Relaxed point defects in Mg2SnTe4 (I-4)

Each is one defect in a periodic cell, named by the atoms that it adds and removes. Nearby atoms may have rearranged, and its site needn't be the most stable one. Unless it was free, the lattice is the bulk crystal's, which may come from another functional.

One interstitial Ag atom (AgMg16Sn8Te32), relaxed in r2SCAN+rVV10 with the lattice free:
57
Lattice="-12.5392 0 0 0 -12.5392 0 18.8088 18.8087 12.5405" pbc="T T T"
Mg -0.016 -6.252 0.006
Mg -6.268 -6.246 0.006
Te -1.508 -1.54 1.563
Te -4.777 1.581 1.563
Te -8.008 -7.656 1.712
Te -1.737 -7.688 1.725
Te -4.548 -4.809 1.725
Te 1.723 -4.841 1.712
Te -8.026 -1.425 1.693
Te 1.741 1.467 1.693
Mg -6.356 -3.171 3.069
Ag -3.142 0.021 3.14
Mg 0.071 3.213 3.069
Mg 0.049 -3.193 3.211
Mg -6.334 3.234 3.211
Te -1.696 -4.862 4.587
Te 4.535 -4.845 4.568
Te 1.688 -1.384 4.555
Te 4.567 1.426 4.555
Te -4.589 4.904 4.587
Te 1.72 4.886 4.568
Te -4.703 -1.614 4.717
Te -1.582 1.655 4.717
Mg 3.124 -3.105 6.274
Sn 0.028 -0.009 6.321
Sn 6.226 0.051 6.321
Mg 3.13 3.147 6.274
Sn 0.017 6.272 6.286
Sn 6.237 6.308 6.286
Mg 9.334 3.251 6.379
Mg 9.46 9.33 6.379
Te 1.422 1.716 7.996
Te 7.67 1.711 8.022
Te 4.843 4.592 7.981
Te 11.144 4.614 8.027
Te 1.411 7.988 7.981
Te 7.649 7.967 8.027
Te 4.833 10.864 7.996
Te 11.124 10.87 8.022
Mg 3.127 6.29 9.385
Mg 9.397 6.29 9.41
Mg 3.127 12.56 9.41
Mg 9.397 12.56 9.436
Te 7.721 4.543 10.793
Te 13.976 4.563 10.799
Te 4.818 8.018 10.799
Te 11.073 8.038 10.793
Te 7.699 10.844 10.84
Te 13.971 10.854 10.824
Te 4.823 14.265 10.824
Te 11.095 14.276 10.84
Mg 12.436 6.227 12.442
Mg 6.358 6.353 12.442
Sn 9.415 9.45 12.535
Sn 15.696 9.461 12.5
Sn 9.379 15.67 12.535
Sn 15.636 15.659 12.5
